Relaxed structures: C2/c Pd5B2(201) on P42/mnm SnO2(101)

2 cells of Pd5B2(201) on 3 of SnO2(101), with [010] along [010]; the film is strained by −3.8% and −4.2% in the plane and +5.6% along its normal. The learned potential PET-MAD placed the film on the substrate, for up to three pairs of terminations. DFT then relaxed up to 6 Å on each side of the interface, with the rest of the substrate held and the rest of the film rigid, and the same atoms of each slab alone.

The interface (24 B, 84 O, 60 Pd and 42 Sn atoms), relaxed in r2SCAN+rVV10:
210
Lattice="4.7519 0 0 0 17.195 0 0 0 44.8" pbc="T T F"
O 0.876 0.989 7.235
O 1.494 3.852 7.234
O 0.876 6.72 7.235
O 1.494 9.583 7.234
O 0.876 12.452 7.235
O 1.494 15.315 7.234
Sn 2.195 2.227 8.107
Sn 0.182 5.092 8.107
Sn 2.195 7.959 8.107
Sn 0.182 10.824 8.107
Sn 2.195 13.69 8.107
Sn 0.182 16.555 8.107
O 3.286 0.513 8.806
O 3.84 3.379 8.808
O 3.286 6.245 8.806
O 3.84 9.11 8.808
O 3.286 11.977 8.806
O 3.84 14.842 8.808
O 1.455 2.027 9.988
O 0.92 4.892 9.99
O 1.455 7.759 9.988
O 0.92 10.623 9.99
O 1.455 13.49 9.988
O 0.92 16.355 9.99
Sn 2.407 0.357 10.714
Sn 4.72 3.222 10.715
Sn 2.407 6.088 10.714
Sn 4.72 8.953 10.715
Sn 2.407 11.82 10.714
Sn 4.72 14.685 10.715
O 3.825 1.568 11.535
O 3.3 4.433 11.533
O 3.825 7.3 11.535
O 3.3 10.165 11.533
O 3.825 13.031 11.535
O 3.3 15.896 11.533
O 1.452 0.232 12.562
O 0.923 3.098 12.562
O 1.452 5.964 12.562
O 0.923 8.829 12.562
O 1.452 11.695 12.562
O 0.923 14.561 12.562
Sn 0 1.436 13.375
Sn 2.376 4.302 13.375
Sn 0 7.168 13.375
Sn 2.376 10.034 13.375
Sn 0 12.899 13.375
Sn 2.376 15.765 13.375
O 3.3 2.64 14.187
O 3.828 5.506 14.187
O 3.3 8.372 14.187
O 3.828 11.238 14.187
O 3.3 14.104 14.187
O 3.828 16.97 14.187
O 0.923 1.306 15.22
O 1.452 4.172 15.22
O 0.923 7.037 15.22
O 1.452 9.903 15.22
O 0.923 12.769 15.22
O 1.452 15.635 15.22
Sn 2.376 2.51 16.032
Sn 0 5.376 16.032
Sn 2.376 8.242 16.032
Sn 0 11.107 16.032
Sn 2.376 13.973 16.032
Sn 0 16.839 16.032
O 3.3 0.848 16.844
O 3.828 3.714 16.844
O 3.3 6.58 16.844
O 3.828 9.446 16.844
O 3.3 12.312 16.844
O 3.828 15.178 16.844
O 1.452 2.38 17.877
O 0.923 5.246 17.877
O 1.452 8.111 17.877
O 0.923 10.977 17.877
O 1.452 13.843 17.877
O 0.923 16.709 17.877
Sn 2.376 0.718 18.689
Sn 0 3.584 18.689
Sn 2.376 6.45 18.689
Sn 0 9.316 18.689
Sn 2.376 12.181 18.689
Sn 0 15.047 18.689
O 3.828 1.922 19.501
O 3.3 4.788 19.501
O 3.828 7.654 19.501
O 3.3 10.52 19.501
O 3.828 13.386 19.501
O 3.3 16.251 19.501
O 1.443 0.604 20.536
O 0.932 9.193 20.517
O 0.886 14.91 20.546
O 0.892 3.472 20.57
O 1.498 6.311 20.552
O 1.476 12.072 20.555
Sn 0.028 7.502 21.296
Sn 2.41 10.402 21.323
Sn 2.362 16.115 21.317
Sn 4.716 1.792 21.357
Sn 2.408 4.634 21.364
Sn 4.716 13.228 21.368
O 3.275 8.657 22.013
O 3.915 5.813 22.147
O 3.22 14.419 22.145
O 3.803 0.126 22.154
O 3.228 2.954 22.212
O 3.906 11.527 22.196
O 1.396 16.037 23.134
O 0.818 1.706 23.245
O 0.869 7.476 23.189
O 1.545 10.217 23.163
O 1.546 4.605 23.272
O 0.847 13.132 23.256
Sn 2.477 8.514 23.855
Sn 0.052 5.788 24.02
Sn 2.263 14.39 23.98
Sn 4.681 17.176 24.021
Sn 2.286 2.832 24.092
Sn 0.127 11.331 24.091
O 3.903 9.643 24.644
O 4.077 3.879 24.719
O 3.143 6.802 24.688
O 3.175 12.529 24.693
O 3.795 15.482 24.701
O 3.154 1.124 24.856
B 2.619 12.406 25.908
B 4.409 3.786 26.049
Pd 1.681 17.069 26.149
Pd 4.351 8.8 26.549
Pd 1.893 7.094 26.604
Pd 1.373 10.921 26.647
Pd 1.818 14.175 26.706
Pd 1.671 3.988 26.834
Pd 4.353 5.764 26.787
Pd 4.175 15.49 26.829
Pd 3.571 1.995 26.902
B 2.406 9.021 27.151
B 0.137 0.216 27.349
Pd 4.03 12.608 27.485
B 2.659 5.646 28.058
B 0.35 14.236 28.287
Pd 1.04 1.764 28.451
Pd 3.281 10.305 28.587
Pd 3.95 4.022 28.762
Pd 1.033 8.803 28.811
Pd 3.491 0.155 28.921
Pd 3.419 7.457 28.899
Pd 1.629 12.586 28.945
Pd 1.145 16.052 28.882
B 2.994 2.182 28.982
B 0.498 10.804 29.086
Pd 1.059 5.945 29.314
Pd 3.432 14.555 29.519
Pd 1.838 3.555 30.449
Pd 4.215 12.12 30.512
B 4.747 7.408 30.594
B 2.352 16.036 30.679
Pd 4.141 2.107 30.822
Pd 1.752 10.642 30.889
Pd 1.762 0.795 31.009
Pd 3.495 5.719 30.965
Pd 4.142 9.339 31.017
Pd 1.095 14.343 31.01
B 4.708 4.053 31.108
B 2.296 12.623 31.143
Pd 1.84 7.854 31.46
Pd 4.228 16.497 31.509
Pd 1.033 5.409 32.462
Pd 3.409 14.006 32.462
B 0.603 0.641 32.854
B 2.978 9.238 32.854
Pd 1.081 2.646 33.036
Pd 3.474 3.94 33.023
Pd 4.146 7.517 33.002
Pd 3.457 11.244 33.036
Pd 1.098 12.537 33.023
Pd 1.77 16.114 33.002
Pd 3.435 1.139 33.435
B 2.834 5.87 33.411
Pd 1.059 9.737 33.435
B 0.459 14.467 33.411
B 2.465 2.628 34.595
Pd 1.798 7.359 34.582
B 0.089 11.225 34.595
Pd 4.174 15.957 34.582
Pd 1.327 0.801 35.074
Pd 1.758 4.48 35.146
Pd 4.137 5.799 35.099
Pd 3.703 9.398 35.074
Pd 4.134 13.078 35.146
Pd 1.761 14.397 35.099
Pd 4.143 2.77 35.753
B 0.114 7.604 35.834
Pd 1.767 11.367 35.753
B 2.49 16.202 35.834
B 0.362 4.408 36.755
B 2.738 13.005 36.755
B 0.435 1.123 36.963
B 2.811 9.72 36.963
Pd 3.256 0.549 37.052
Pd 0.88 9.146 37.052
Pd 3.275 7.709 37.203
Pd 0.898 16.306 37.203
Pd 1.574 2.758 37.319
Pd 0.976 6.296 37.297
Pd 3.95 11.355 37.319
Pd 3.353 14.894 37.297
Pd 3.338 4.831 37.589
Pd 0.962 13.428 37.589

The strained slab of C2/c Pd5B2(201) alone (24 B and 60 Pd atoms), relaxed in r2SCAN+rVV10:
84
Lattice="4.7519 0 0 0 17.195 0 0 0 25.6" pbc="T T F"
Pd 4.29 8.409 7.251
Pd 1.913 17.005 7.258
Pd 3.605 1.943 7.498
Pd 1.251 10.535 7.452
Pd 4.293 15.517 7.535
Pd 4.325 5.566 7.61
Pd 1.914 6.921 7.553
Pd 1.958 14.158 7.605
B 0.029 3.557 7.784
B 2.414 12.148 7.789
B 0.071 0.254 7.924
Pd 1.968 4.122 7.906
B 2.454 8.855 7.921
Pd 4.356 12.714 7.86
Pd 1.041 1.816 9.074
B 2.84 5.663 9.116
Pd 3.426 10.431 9.057
B 0.451 14.25 9.088
Pd 3.492 0.172 9.6
Pd 1.122 8.79 9.589
Pd 4.016 3.863 9.725
Pd 1.621 12.455 9.718
Pd 3.5 7.5 9.767
Pd 1.117 16.08 9.76
B 2.807 2.044 10.114
B 0.413 10.638 10.145
Pd 1.069 5.926 10.21
Pd 3.444 14.506 10.202
Pd 1.831 3.514 11.295
Pd 4.204 12.113 11.308
B 0.021 7.353 11.503
B 2.4 15.952 11.483
Pd 4.194 2 11.692
Pd 1.825 10.6 11.692
Pd 1.814 0.728 11.785
Pd 3.492 5.679 11.778
Pd 4.198 9.328 11.789
Pd 1.117 14.279 11.78
B 4.688 3.973 12.008
B 2.305 12.575 12.001
Pd 1.887 7.839 12.271
Pd 4.258 16.433 12.272
Pd 1.042 5.381 13.275
Pd 3.418 13.978 13.275
B 0.611 0.613 13.667
B 2.987 9.21 13.667
Pd 1.089 2.618 13.849
Pd 3.483 3.912 13.836
Pd 4.155 7.489 13.815
Pd 3.465 11.216 13.849
Pd 1.107 12.509 13.836
Pd 1.779 16.086 13.815
Pd 3.444 1.111 14.248
B 2.843 5.841 14.224
Pd 1.068 9.709 14.248
B 0.467 14.439 14.224
B 2.474 2.6 15.408
Pd 1.806 7.331 15.395
B 0.098 11.197 15.408
Pd 4.182 15.928 15.395
Pd 1.336 0.773 15.887
Pd 4.146 5.771 15.912
Pd 3.712 9.37 15.887
Pd 1.77 14.369 15.912
Pd 1.767 4.452 15.959
Pd 4.143 13.05 15.959
Pd 4.152 2.742 16.566
B 0.123 7.576 16.647
Pd 1.776 11.339 16.566
B 2.499 16.174 16.647
B 0.371 4.38 17.568
B 2.747 12.977 17.568
B 0.444 1.095 17.776
B 2.82 9.692 17.776
Pd 3.265 0.521 17.865
Pd 0.889 9.118 17.865
Pd 3.283 7.681 18.016
Pd 0.907 16.278 18.016
Pd 1.583 2.729 18.132
Pd 0.985 6.268 18.11
Pd 3.959 11.327 18.132
Pd 3.361 14.866 18.11
Pd 3.347 4.803 18.402
Pd 0.971 13.4 18.402

The interface (24 B, 84 O, 60 Pd and 42 Sn atoms), relaxed in r2SCAN+rVV10:
210
Lattice="4.7519 0 0 0 17.195 0 0 0 44.8" pbc="T T F"
O 0.876 0.989 6.924
O 1.494 3.852 6.923
O 0.876 6.72 6.924
O 1.494 9.583 6.923
O 0.876 12.452 6.924
O 1.494 15.315 6.923
Sn 2.195 2.227 7.796
Sn 0.182 5.092 7.797
Sn 2.195 7.959 7.796
Sn 0.182 10.824 7.797
Sn 2.195 13.69 7.796
Sn 0.182 16.555 7.797
O 3.286 0.513 8.495
O 3.84 3.379 8.497
O 3.286 6.245 8.495
O 3.84 9.11 8.497
O 3.286 11.977 8.495
O 3.84 14.842 8.497
O 1.455 2.027 9.678
O 0.92 4.892 9.679
O 1.455 7.759 9.678
O 0.92 10.623 9.679
O 1.455 13.49 9.678
O 0.92 16.355 9.679
Sn 2.407 0.357 10.403
Sn 4.72 3.222 10.404
Sn 2.407 6.088 10.403
Sn 4.72 8.953 10.404
Sn 2.407 11.82 10.403
Sn 4.72 14.685 10.404
O 3.825 1.568 11.224
O 3.3 4.433 11.223
O 3.825 7.3 11.224
O 3.3 10.165 11.223
O 3.825 13.031 11.224
O 3.3 15.896 11.223
O 1.452 0.232 12.252
O 0.923 3.098 12.252
O 1.452 5.964 12.252
O 0.923 8.829 12.252
O 1.452 11.695 12.252
O 0.923 14.561 12.252
Sn 0 1.436 13.064
Sn 2.376 4.302 13.064
Sn 0 7.168 13.064
Sn 2.376 10.034 13.064
Sn 0 12.899 13.064
Sn 2.376 15.765 13.064
O 3.3 2.64 13.876
O 3.828 5.506 13.876
O 3.3 8.372 13.876
O 3.828 11.238 13.876
O 3.3 14.104 13.876
O 3.828 16.97 13.876
O 0.923 1.306 14.909
O 1.452 4.172 14.909
O 0.923 7.037 14.909
O 1.452 9.903 14.909
O 0.923 12.769 14.909
O 1.452 15.635 14.909
Sn 2.376 2.51 15.721
Sn 0 5.376 15.721
Sn 2.376 8.242 15.721
Sn 0 11.107 15.721
Sn 2.376 13.973 15.721
Sn 0 16.839 15.721
O 3.3 0.848 16.533
O 3.828 3.714 16.533
O 3.3 6.58 16.533
O 3.828 9.446 16.533
O 3.3 12.312 16.533
O 3.828 15.178 16.533
O 1.452 2.38 17.566
O 0.923 5.246 17.566
O 1.452 8.111 17.566
O 0.923 10.977 17.566
O 1.452 13.843 17.566
O 0.923 16.709 17.566
Sn 2.376 0.718 18.378
Sn 0 3.584 18.378
Sn 2.376 6.45 18.378
Sn 0 9.316 18.378
Sn 2.376 12.181 18.378
Sn 0 15.047 18.378
O 3.828 1.922 19.19
O 3.3 4.788 19.19
O 3.828 7.654 19.19
O 3.3 10.52 19.19
O 3.828 13.386 19.19
O 3.3 16.251 19.19
O 1.466 0.581 20.22
O 0.909 3.46 20.222
O 1.441 6.31 20.224
O 0.917 9.199 20.243
O 1.458 12.037 20.22
O 0.949 14.916 20.211
Sn 0.004 1.783 21.022
Sn 2.383 4.617 21.005
Sn 4.73 7.536 21.008
Sn 2.396 10.397 21.043
Sn 0.017 13.292 21.033
Sn 2.394 16.1 21.049
O 3.849 0.121 21.795
O 3.746 5.909 21.849
O 3.879 11.588 21.846
O 3.324 3.01 21.866
O 3.296 8.744 21.885
O 3.371 14.491 21.933
O 0.946 1.654 22.844
O 1.136 13.088 22.778
O 1.532 4.558 22.874
O 0.812 7.387 22.861
O 1.5 16.009 22.909
O 1.558 10.261 22.971
Sn 0.029 5.625 23.566
Sn 0.137 11.535 23.604
Sn 4.737 17.169 23.625
Sn 2.328 8.463 23.735
Sn 2.396 2.815 23.751
Sn 2.441 14.367 23.865
O 3.361 1.204 24.455
O 3.849 4.153 24.493
O 3.727 12.824 24.579
O 3.897 15.599 24.597
O 4.249 10.032 24.843
O 0.355 6.505 25.388
Pd 0.727 3.098 25.917
Pd 0.686 13.828 25.861
B 3.598 10.171 26.029
Pd 0.133 16.74 26.317
Pd 2.525 8.343 26.408
B 1.222 1.215 26.525
Pd 2.921 4.787 26.477
B 4.385 6.415 26.497
Pd 2.895 12.127 26.476
Pd 3.141 1.859 26.61
Pd 0.809 10.515 26.99
B 1.535 15.175 26.968
B 3.979 3.44 27.694
Pd 0.043 7.939 27.937
Pd 2.303 16.793 27.957
Pd 0.185 5.153 28.265
B 1.862 11.87 28.264
Pd 0.503 1.76 28.399
Pd 3.166 10.173 28.381
Pd 2.55 6.474 28.518
Pd 2.32 13.916 28.488
Pd 4.708 15.144 28.471
B 1.966 8.439 28.573
B 4.168 17.092 28.826
Pd 4.705 12.383 28.947
Pd 2.419 3.641 29.031
Pd 0.835 9.878 29.924
Pd 3.183 1.296 30.091
B 1.398 5.231 30.062
B 3.696 13.804 30.228
Pd 0.755 17.046 30.448
Pd 0.08 3.557 30.534
Pd 0.713 7.116 30.53
Pd 3.098 8.41 30.474
Pd 2.447 12.043 30.468
Pd 3.113 15.761 30.586
B 1.265 1.84 30.696
B 3.736 10.341 30.753
Pd 3.177 5.625 31.113
Pd 0.833 14.236 31.052
Pd 2.359 3.167 32.017
Pd 4.735 11.764 32.017
B 4.284 7.021 32.391
B 1.908 15.619 32.391
Pd 0.069 1.673 32.53
Pd 0.76 5.317 32.526
Pd 2.445 10.27 32.53
Pd 3.136 13.915 32.526
Pd 2.448 0.399 32.634
Pd 0.072 8.997 32.634
B 4.229 3.63 32.844
B 1.853 12.228 32.844
Pd 2.383 7.524 33.059
Pd 0.007 16.121 33.059
Pd 3.16 5.086 34.027
Pd 0.784 13.683 34.027
B 3.76 0.366 34.35
B 1.384 8.964 34.35
Pd 3.119 2.321 34.643
Pd 0.732 3.543 34.571
Pd 0.224 7.089 34.646
Pd 0.743 10.918 34.643
Pd 3.107 12.141 34.571
Pd 2.6 15.686 34.646
Pd 0.939 0.705 35.1
Pd 3.315 9.303 35.1
B 1.452 5.301 35.26
B 3.829 13.898 35.26
Pd 2.478 6.809 36.26
Pd 0.102 15.407 36.26
Pd 3.347 0.436 36.553
B 1.903 2.008 36.629
Pd 0.971 9.033 36.553
B 4.279 10.606 36.629
Pd 2.428 4.013 36.764
Pd 0.053 5.431 36.821
B 4.419 7.443 36.778
Pd 0.052 12.611 36.764
Pd 2.429 14.029 36.821
B 2.043 16.04 36.778
Pd 0.024 2.655 37.104
Pd 2.4 11.253 37.104
Pd 1.051 0.247 37.887
Pd 3.427 8.844 37.887

The strained slab of C2/c Pd5B2(201) alone (24 B and 60 Pd atoms), relaxed in r2SCAN+rVV10:
84
Lattice="4.7519 0 0 0 17.195 0 0 0 25.6" pbc="T T F"
Pd 0.808 3.192 6.955
Pd 3.194 11.794 6.978
Pd 3.031 4.747 7.229
Pd 2.527 8.152 7.197
Pd 0.67 13.341 7.226
Pd 0.141 16.753 7.206
B 1.297 1.207 7.293
B 3.683 9.803 7.298
Pd 3.223 1.86 7.384
Pd 0.858 10.461 7.376
B 3.882 6.538 7.665
B 1.5 15.136 7.674
B 4.147 3.439 8.498
B 1.771 12.029 8.515
Pd 0.076 8.156 8.555
Pd 2.44 16.753 8.57
Pd 0.35 5.239 8.905
Pd 2.709 13.838 8.935
Pd 0.57 1.644 9.22
Pd 2.946 10.228 9.224
Pd 2.684 6.512 9.387
Pd 0.29 15.106 9.383
B 1.799 8.37 9.682
B 4.179 16.976 9.671
Pd 2.482 3.629 9.756
Pd 0.095 12.226 9.756
B 1.443 5.178 10.844
Pd 0.807 9.866 10.849
Pd 3.189 1.271 10.85
B 3.809 13.774 10.866
Pd 0.117 3.56 11.224
Pd 0.695 7.067 11.201
Pd 2.486 12.148 11.227
Pd 3.078 15.673 11.214
Pd 3.128 8.424 11.313
Pd 0.757 17.025 11.305
B 1.284 1.829 11.469
B 3.658 10.422 11.473
Pd 3.198 5.61 11.913
Pd 0.826 14.21 11.906
Pd 2.371 3.187 12.79
Pd 4.747 11.785 12.79
B 4.296 7.042 13.163
B 1.92 15.639 13.163
Pd 0.081 1.693 13.302
Pd 0.772 5.337 13.299
Pd 2.457 10.291 13.302
Pd 3.148 13.935 13.299
Pd 2.46 0.419 13.406
Pd 0.084 9.017 13.406
B 4.241 3.65 13.616
B 1.865 12.248 13.616
Pd 2.395 7.544 13.832
Pd 0.019 16.142 13.832
Pd 3.172 5.106 14.8
Pd 0.796 13.703 14.8
B 3.772 0.386 15.123
B 1.396 8.984 15.123
Pd 0.744 3.563 15.343
Pd 3.12 12.161 15.343
Pd 3.131 2.341 15.415
Pd 0.236 7.109 15.418
Pd 0.755 10.939 15.415
Pd 2.612 15.706 15.418
Pd 0.951 0.725 15.872
Pd 3.327 9.323 15.872
B 1.465 5.321 16.032
B 3.841 13.918 16.032
Pd 2.49 6.83 17.032
Pd 0.114 15.427 17.032
Pd 3.359 0.456 17.325
Pd 0.983 9.053 17.325
B 1.915 2.028 17.401
B 4.291 10.626 17.401
Pd 2.44 4.033 17.536
B 4.431 7.463 17.55
Pd 0.064 12.631 17.536
B 2.055 16.06 17.55
Pd 0.065 5.452 17.593
Pd 2.441 14.049 17.593
Pd 0.036 2.675 17.877
Pd 2.412 11.273 17.877
Pd 1.063 0.267 18.66
Pd 3.439 8.864 18.66

The interface (24 B, 84 O, 60 Pd and 42 Sn atoms), relaxed in r2SCAN+rVV10:
210
Lattice="4.7519 0 0 0 17.195 0 0 0 44.8" pbc="T T F"
O 0.876 0.989 7.17
O 1.494 3.852 7.169
O 0.876 6.72 7.17
O 1.494 9.583 7.169
O 0.876 12.452 7.17
O 1.494 15.315 7.169
Sn 2.195 2.227 8.042
Sn 0.182 5.092 8.043
Sn 2.195 7.959 8.042
Sn 0.182 10.824 8.043
Sn 2.195 13.69 8.042
Sn 0.182 16.555 8.043
O 3.286 0.513 8.741
O 3.84 3.379 8.743
O 3.286 6.245 8.741
O 3.84 9.11 8.743
O 3.286 11.977 8.741
O 3.84 14.842 8.743
O 1.455 2.027 9.924
O 0.92 4.892 9.925
O 1.455 7.759 9.924
O 0.92 10.623 9.925
O 1.455 13.49 9.924
O 0.92 16.355 9.925
Sn 2.407 0.357 10.649
Sn 2.407 6.088 10.649
Sn 2.407 11.82 10.649
Sn 4.72 3.222 10.65
Sn 4.72 8.953 10.65
Sn 4.72 14.685 10.65
O 3.825 1.568 11.47
O 3.3 4.433 11.469
O 3.825 7.3 11.47
O 3.3 10.165 11.469
O 3.825 13.031 11.47
O 3.3 15.896 11.469
O 1.452 0.232 12.498
O 0.923 3.098 12.498
O 1.452 5.964 12.498
O 0.923 8.829 12.498
O 1.452 11.695 12.498
O 0.923 14.561 12.498
Sn 0 1.436 13.31
Sn 2.376 4.302 13.31
Sn 0 7.168 13.31
Sn 2.376 10.034 13.31
Sn 0 12.899 13.31
Sn 2.376 15.765 13.31
O 3.3 2.64 14.122
O 3.828 5.506 14.122
O 3.3 8.372 14.122
O 3.828 11.238 14.122
O 3.3 14.104 14.122
O 3.828 16.97 14.122
O 0.923 1.306 15.155
O 1.452 4.172 15.155
O 0.923 7.037 15.155
O 1.452 9.903 15.155
O 0.923 12.769 15.155
O 1.452 15.635 15.155
Sn 2.376 2.51 15.967
Sn 0 5.376 15.967
Sn 2.376 8.242 15.967
Sn 0 11.107 15.967
Sn 2.376 13.973 15.967
Sn 0 16.839 15.967
O 3.3 0.848 16.779
O 3.828 3.714 16.779
O 3.3 6.58 16.779
O 3.828 9.446 16.779
O 3.3 12.312 16.779
O 3.828 15.178 16.779
O 1.452 2.38 17.812
O 0.923 5.246 17.812
O 1.452 8.111 17.812
O 0.923 10.977 17.812
O 1.452 13.843 17.812
O 0.923 16.709 17.812
Sn 2.376 0.718 18.624
Sn 0 3.584 18.624
Sn 2.376 6.45 18.624
Sn 0 9.316 18.624
Sn 2.376 12.181 18.624
Sn 0 15.047 18.624
O 3.828 1.922 19.436
O 3.3 4.788 19.436
O 3.828 7.654 19.436
O 3.3 10.52 19.436
O 3.828 13.386 19.436
O 3.3 16.251 19.436
O 1.466 0.602 20.477
O 0.91 3.443 20.479
O 1.429 6.322 20.465
O 0.895 9.208 20.477
O 1.461 12.054 20.472
O 0.932 14.913 20.456
Sn 2.356 4.643 21.24
Sn 4.748 1.773 21.298
Sn 4.712 7.564 21.276
Sn 2.392 10.397 21.291
Sn 0.02 13.243 21.276
Sn 2.385 16.128 21.263
O 3.807 5.851 22.02
O 3.314 14.459 22.036
O 3.848 0.12 22.115
O 3.333 3.031 22.108
O 3.186 8.68 22.112
O 3.792 11.651 22.132
O 0.895 7.309 23.117
O 1.36 10.354 23.067
O 1.423 15.915 23.071
O 0.943 1.688 23.16
O 1.542 4.552 23.16
O 0.841 13.204 23.215
Sn 4.71 5.616 23.783
Sn 2.464 14.272 23.857
Sn 2.445 2.858 23.961
Sn 2.151 8.707 23.998
Sn 4.665 11.501 24.034
Sn 0.049 17.131 23.976
O 3.737 9.793 24.576
O 3.349 1.199 24.694
O 3.318 6.879 24.75
O 3.929 4.127 24.828
O 3.151 12.676 24.833
O 3.659 15.613 24.79
Pd 2.078 16.871 25.791
Pd 0.255 8.658 25.884
B 3.5 7.024 26.1
Pd 2.912 2.265 26.637
Pd 0.95 11.047 26.599
Pd 2.922 5.111 26.822
Pd 0.54 3.751 26.906
Pd 3.289 12.34 27.043
B 1.154 15.697 27.08
Pd 4.652 0.208 27.228
Pd 2.561 8.619 27.157
Pd 0.853 13.682 27.159
B 1.169 1.882 27.483
Pd 0.46 6.581 27.519
B 3.936 10.434 27.528
Pd 3.158 15.112 27.664
B 1.55 5.036 28.342
Pd 2.243 0.431 28.744
Pd 4.732 8.967 28.789
B 4.179 13.642 28.784
Pd 2.352 3.316 29.122
Pd 2.867 6.648 29.105
Pd 2.4 10.504 29.098
Pd 4.708 2.021 29.226
Pd 0.646 15.431 29.193
B 1.917 8.493 29.331
Pd 0.021 11.754 29.303
B 4.149 0.016 29.444
Pd 2.324 13.278 29.715
Pd 4.749 4.804 29.76
Pd 3.112 15.783 30.705
Pd 0.8 7.202 30.78
B 3.643 3.324 30.881
Pd 3.112 8.622 31.117
B 1.278 11.964 31.129
Pd 0.65 0.081 31.189
Pd 0.012 13.647 31.23
Pd 3.024 1.395 31.313
Pd 2.39 4.962 31.287
B 3.605 6.65 31.38
Pd 0.759 9.961 31.361
B 1.24 15.353 31.569
Pd 0.73 2.823 31.822
Pd 3.186 11.392 31.763
Pd 4.72 5.261 32.645
Pd 2.344 13.858 32.645
B 1.872 1.484 33.167
B 4.247 10.082 33.167
Pd 0.027 8.063 33.276
Pd 2.403 16.661 33.276
Pd 3.005 3.251 33.367
Pd 2.447 6.679 33.407
Pd 0.629 11.848 33.367
Pd 0.071 15.277 33.407
Pd 4.712 0.897 33.728
Pd 2.336 9.495 33.728
B 1.664 4.815 33.843
B 4.04 13.413 33.843
Pd 0.615 3.257 34.856
B 1.323 8.007 34.94
Pd 2.991 11.854 34.856
B 3.699 16.604 34.94
Pd 0.417 6.134 35.189
Pd 2.793 14.731 35.189
Pd 2.615 1.305 35.358
Pd 0.239 9.902 35.358
Pd 2.75 4.886 35.769
Pd 0.374 13.483 35.769
Pd 3.07 7.841 36.025
Pd 0.694 16.438 36.025
B 3.759 3.104 36.209
B 1.383 11.702 36.209
B 3.987 6.206 36.924
B 1.611 14.804 36.924
B 1.807 0.831 37.255
Pd 4.627 1.489 37.281
B 4.183 9.429 37.255
Pd 2.251 10.086 37.281
Pd 0.622 7.777 37.37
Pd 2.998 16.375 37.37
Pd 0.059 4.423 37.46
Pd 2.435 13.02 37.46
Pd 2.271 2.81 37.647
Pd 4.647 11.408 37.647

The strained slab of C2/c Pd5B2(201) alone (24 B and 60 Pd atoms), relaxed in r2SCAN+rVV10:
84
Lattice="4.7519 0 0 0 17.195 0 0 0 25.6" pbc="T T F"
Pd 4.481 8.555 6.938
Pd 2.105 17.154 6.937
Pd 3.09 2.367 7.777
Pd 0.713 10.964 7.776
Pd 3.075 5.11 8.024
B 3.49 7.112 8.012
Pd 0.698 13.708 8.021
B 1.113 15.709 8.01
Pd 0.709 3.72 8.099
Pd 3.084 12.317 8.097
Pd 4.548 0.11 8.234
B 1.205 1.704 8.19
Pd 2.172 8.707 8.234
B 3.581 10.301 8.189
Pd 0.66 6.52 8.597
Pd 3.035 15.117 8.595
B 1.712 5.009 9.625
B 4.086 13.605 9.621
Pd 2.192 0.427 9.732
Pd 4.569 9.026 9.732
Pd 4.715 1.983 10.154
Pd 2.937 6.788 10.158
Pd 2.339 10.581 10.154
Pd 0.56 15.384 10.157
Pd 2.36 3.22 10.333
Pd 4.735 11.819 10.332
B 4.113 0.018 10.453
B 1.737 8.617 10.454
Pd 4.696 4.751 10.768
Pd 2.32 13.35 10.768
Pd 0.733 7.214 11.727
Pd 3.109 15.812 11.728
B 3.63 3.379 12.084
B 1.254 11.976 12.082
Pd 0.68 0.091 12.156
Pd 3.055 8.689 12.157
Pd 2.368 5.064 12.285
Pd 4.744 13.661 12.285
Pd 3.076 1.387 12.354
Pd 0.7 9.985 12.354
B 3.587 6.757 12.543
B 1.211 15.353 12.542
Pd 0.771 2.833 12.8
Pd 3.147 11.431 12.8
Pd 4.706 5.287 13.661
Pd 2.33 13.885 13.661
B 1.858 1.51 14.183
B 4.234 10.108 14.183
Pd 0.014 8.09 14.291
Pd 2.39 16.687 14.291
Pd 2.992 3.277 14.382
Pd 2.434 6.706 14.422
Pd 0.616 11.874 14.382
Pd 0.058 15.303 14.422
Pd 4.699 0.924 14.744
Pd 2.323 9.521 14.744
B 1.65 4.841 14.859
B 4.026 13.439 14.859
Pd 0.601 3.283 15.872
Pd 2.977 11.88 15.872
B 1.31 8.033 15.956
B 3.685 16.631 15.956
Pd 0.404 6.16 16.205
Pd 2.78 14.757 16.205
Pd 2.601 1.331 16.374
Pd 0.225 9.929 16.374
Pd 2.737 4.912 16.785
Pd 0.361 13.51 16.785
Pd 3.057 7.867 17.041
Pd 0.681 16.464 17.041
B 3.746 3.131 17.225
B 1.37 11.728 17.225
B 3.974 6.232 17.94
B 1.598 14.83 17.94
B 1.794 0.858 18.271
Pd 4.613 1.515 18.296
B 4.17 9.455 18.271
Pd 2.237 10.112 18.296
Pd 0.608 7.803 18.385
Pd 2.984 16.401 18.385
Pd 0.046 4.449 18.476
Pd 2.422 13.046 18.476
Pd 2.257 2.836 18.663
Pd 4.633 11.434 18.663
